Relaxed surfaces of In2Ga3O7 (C2/m)

Miller indices refer to the conventional cell with roughly a = 19.2 Å, b = 3.1 Å, c = 12.0 Å, beta = 128.3°. A slab's termination, or an adsorbate's site, needn't be the most stable one. Unless it was free, the lattice is the bulk crystal's, which may come from another functional.

A (10-1) slab (12 Ga, 8 In and 28 O atoms), relaxed in r2SCAN:
48
Lattice="3.1344 0 0 0 15.083 0 0 0 24.5866" pbc="T T F"
O 0 2.683 7.238
O 0 6.116 7.151
O 0 9.13 7.22
O 0 12.034 7.264
O 0 0.214 7.394
In 1.567 10.601 7.439
Ga 1.567 1.462 7.585
Ga 0 4.425 7.899
In 1.567 7.395 7.903
Ga 0 13.628 8.222
O 1.567 4.463 8.91
O 1.567 13.613 9.24
O 1.567 1.5 9.487
O 1.567 10.52 9.56
Ga 0 1.394 10.469
Ga 0 10.672 10.528
In 1.567 7.64 10.734
In 1.567 4.527 11.022
O 0 6.004 11.14
Ga 1.567 13.545 11.201
O 0 3.045 11.339
O 0 12.324 11.28
O 0 9.024 11.406
O 0 14.9 11.403
O 1.567 4.465 13.248
O 1.567 7.693 13.184
O 1.567 13.57 13.181
O 1.567 10.269 13.307
O 1.567 1.506 13.447
Ga 0 9.048 13.385
In 0 2.984 13.565
In 0 14.953 13.853
Ga 1.567 6.116 14.118
Ga 1.567 11.921 14.059
O 0 12.074 15.027
O 0 6.011 15.099
O 0 8.98 15.346
O 0 3.048 15.676
Ga 1.567 8.966 16.365
In 0 0.115 16.683
Ga 1.567 3.085 16.688
Ga 0 6.048 17.002
In 0 11.992 17.148
O 1.567 7.296 17.192
O 1.567 4.827 17.349
O 1.567 10.559 17.322
O 1.567 1.394 17.435
O 1.567 13.463 17.367

A (20-3) slab (18 Ga, 12 In and 42 O atoms), relaxed in r2SCAN:
72
Lattice="3.1344 0 0 -1.5672 23.3768 0 0 0 27.3929" pbc="T T F"
O 0 1.753 7.092
Ga 0 3.603 7.088
Ga 1.567 0.708 7.76
O 1.567 22.858 7.928
O 1.567 4.192 7.983
O 1.567 19.772 8.656
In 0 18.476 9.237
Ga 1.567 21.534 9.204
O 1.567 1.415 9.541
O 1.567 17.018 9.46
O 0 9.18 9.607
O 0 6.295 9.72
In 1.567 7.864 9.731
In 1.567 4.769 10.037
O 1.567 14.221 10.195
O 0 21.827 10.167
Ga 0 1.602 10.515
In 0 15.623 10.603
O 0 3.474 10.795
O 1.567 11.041 11.106
O 0 18.996 11.292
Ga 0 9.947 11.405
Ga 1.567 12.846 11.4
O 0 0.33 11.836
O 1.567 8.475 11.8
Ga 0 22.331 12.046
Ga 1.567 19.387 12.193
O 1.567 5.412 12.304
O 0 13.127 12.376
O 1.567 21.186 12.465
In 0 4.017 12.959
Ga 1.567 7.148 13.08
O 1.567 2.541 13.196
O 0 10.32 13.35
In 0 16.506 13.289
O 1.567 18.046 13.485
O 0 22.93 13.908
O 0 7.279 14.043
In 0 1.093 14.104
O 1.567 15.058 14.197
Ga 1.567 10.45 14.313
In 0 13.582 14.434
O 0 19.79 14.928
O 0 4.471 15.017
O 1.567 12.187 15.089
Ga 0 21.588 15.2
Ga 1.567 18.645 15.347
O 1.567 9.124 15.593
O 0 17.269 15.557
Ga 1.567 4.753 15.993
Ga 0 7.652 15.988
O 1.567 21.979 16.101
O 1.567 6.557 16.287
O 0 14.125 16.598
In 0 1.976 16.79
Ga 0 15.997 16.878
O 1.567 3.378 17.198
O 1.567 19.148 17.226
In 1.567 12.83 17.356
In 1.567 9.735 17.662
O 0 11.304 17.673
O 0 8.419 17.786
O 1.567 0.581 17.933
O 1.567 16.184 17.852
Ga 0 19.442 18.189
In 1.567 22.499 18.156
O 0 21.203 18.736
O 1.567 13.407 19.41
O 0 18.117 19.465
Ga 1.567 16.891 19.633
Ga 0 13.996 20.305
O 0 15.846 20.301
